Relaxed structures: Fm-3m KH(110) on P42/mnm SnO2(100)

2 cells of KH(110) on 3 of SnO2(100), with [001] along [01-1]; the film is strained by +3.5% and −1.3% in the plane and −0.1% along its normal. The learned potential PET-MAD placed the film on the substrate, for up to three pairs of terminations. DFT then relaxed up to 6 Å on each side of the interface, with the rest of the substrate held and the rest of the film rigid, and the same atoms of each slab alone.

The interface (20 H, 20 K, 48 O and 24 Sn atoms), relaxed in r2SCAN+rVV10:
112
Lattice="3.2048 4.7519 0 -6.4097 4.7519 0 0 0 53.76" pbc="T T F"
O -0.001 1.725 7.405
O -3.206 6.477 7.405
O -0.001 6.477 7.405
Sn -1.603 2.321 8.439
Sn -4.808 7.073 8.439
Sn -1.603 7.073 8.439
O -3.205 3.425 9.298
O 0 3.425 9.298
O -3.205 8.177 9.298
O -4.809 5.725 9.956
O -1.604 5.725 9.956
O 1.601 5.725 9.956
Sn -0.001 0.005 10.841
Sn -3.206 4.757 10.841
Sn -0.001 4.757 10.841
O -4.809 3.822 11.748
O -1.604 3.822 11.748
O 1.601 3.822 11.748
O 0 1.451 12.3
O -3.205 6.203 12.3
O 0 6.203 12.3
Sn -1.602 2.376 13.213
Sn 1.602 2.376 13.213
Sn -1.602 7.128 13.213
O -3.205 3.299 14.136
O 0 3.3 14.136
O -3.205 8.052 14.136
O -4.807 5.676 14.665
O -1.602 5.676 14.665
O 1.602 5.676 14.665
Sn 0 0 15.589
Sn -3.205 4.752 15.589
Sn 0 4.752 15.589
O -4.807 3.828 16.512
O -1.602 3.828 16.512
O 1.602 3.828 16.512
O 0 1.452 17.041
O -3.205 6.204 17.041
O 0 6.204 17.041
Sn -1.602 2.376 17.965
Sn 1.602 2.376 17.965
Sn -1.602 7.128 17.965
O -3.205 3.299 18.888
O 0 3.3 18.888
O -3.205 8.052 18.888
O -4.807 5.676 19.417
O -1.602 5.676 19.417
O 1.602 5.676 19.417
Sn 0 0 20.341
Sn -3.205 4.752 20.341
Sn 0 4.752 20.341
O -4.804 3.847 21.27
O -1.603 3.817 21.256
O 1.607 3.854 21.291
O 0.036 1.459 21.773
O -3.189 6.236 21.789
O -0.034 6.205 21.773
Sn -1.597 2.307 22.658
Sn -4.777 7.151 22.741
Sn -1.614 7.168 22.725
O -3.163 3.285 23.594
O -0.029 3.255 23.624
O -3.183 8.111 23.721
O -4.738 5.72 24.162
O 1.558 5.689 24.159
O -1.579 5.757 24.209
Sn -3.17 4.687 25.007
Sn 0.013 4.671 25.035
Sn 0.028 0.064 25.255
O 1.524 4.02 26.179
O -4.655 4.101 26.192
O -1.577 4.145 26.193
H -0.049 1.437 26.311
K 0.194 2.953 28.108
K -3.106 4.507 28.391
H -1.249 6.784 28.924
H -4.641 5.984 30.29
K -2.81 8.194 30.379
H -1.2 3.509 30.451
K 0.377 5.95 30.596
K -2.832 4.789 32.333
K 0.381 2.346 32.385
H 2.01 4.696 32.379
H -1.218 7.16 32.47
H -1.21 3.572 34.377
H -4.415 5.948 34.377
K 0.392 5.948 34.377
K -2.813 8.324 34.377
K 0.392 2.384 36.364
K -2.813 4.76 36.364
H 1.995 4.76 36.364
H -1.21 7.136 36.364
H -1.21 3.572 38.35
H -4.415 5.948 38.35
K 0.392 5.948 38.35
K -2.813 8.324 38.35
K 0.392 2.384 40.336
K -2.813 4.76 40.336
H 1.995 4.76 40.336
H -1.21 7.136 40.336
H -1.212 3.57 42.252
H -4.417 5.946 42.252
K 0.387 5.95 42.299
K -2.818 8.326 42.299
K 0.393 2.386 44.284
K -2.812 4.762 44.284
H 1.986 4.76 44.34
H -1.219 7.136 44.34
H -1.212 3.571 46.086
H -4.417 5.947 46.086
K 0.386 5.952 46.186
K -2.818 8.328 46.186

The strained slab of Fm-3m KH(110) alone (20 H and 20 K atoms), relaxed in r2SCAN+rVV10:
40
Lattice="3.2048 4.7519 0 -6.4097 4.7519 0 0 0 30.72" pbc="T T F"
K 0.448 2.477 6.53
K -2.757 4.853 6.53
H 2.052 4.847 6.63
H -1.153 7.223 6.63
H -1.158 3.661 8.376
H -4.362 6.037 8.376
K 0.453 6.04 8.433
K -2.751 8.416 8.433
K 0.454 2.478 10.419
K -2.751 4.854 10.419
H 2.055 4.849 10.464
H -1.15 7.225 10.464
H -1.146 3.665 12.382
H -4.351 6.041 12.382
K 0.457 6.041 12.382
K -2.748 8.417 12.382
K 0.457 2.477 14.368
K -2.748 4.853 14.368
H 2.059 4.853 14.368
H -1.146 7.229 14.368
H -1.146 3.665 16.354
H -4.351 6.041 16.354
K 0.457 6.041 16.354
K -2.748 8.417 16.354
K 0.457 2.477 18.34
K -2.748 4.853 18.34
H 2.059 4.853 18.34
H -1.146 7.229 18.34
H -1.147 3.662 20.257
H -4.352 6.038 20.257
K 0.452 6.042 20.303
K -2.753 8.418 20.303
K 0.458 2.478 22.288
K -2.747 4.854 22.288
H 2.051 4.853 22.345
H -1.154 7.229 22.345
H -1.147 3.663 24.091
H -4.352 6.039 24.091
K 0.451 6.044 24.19
K -2.754 8.42 24.19
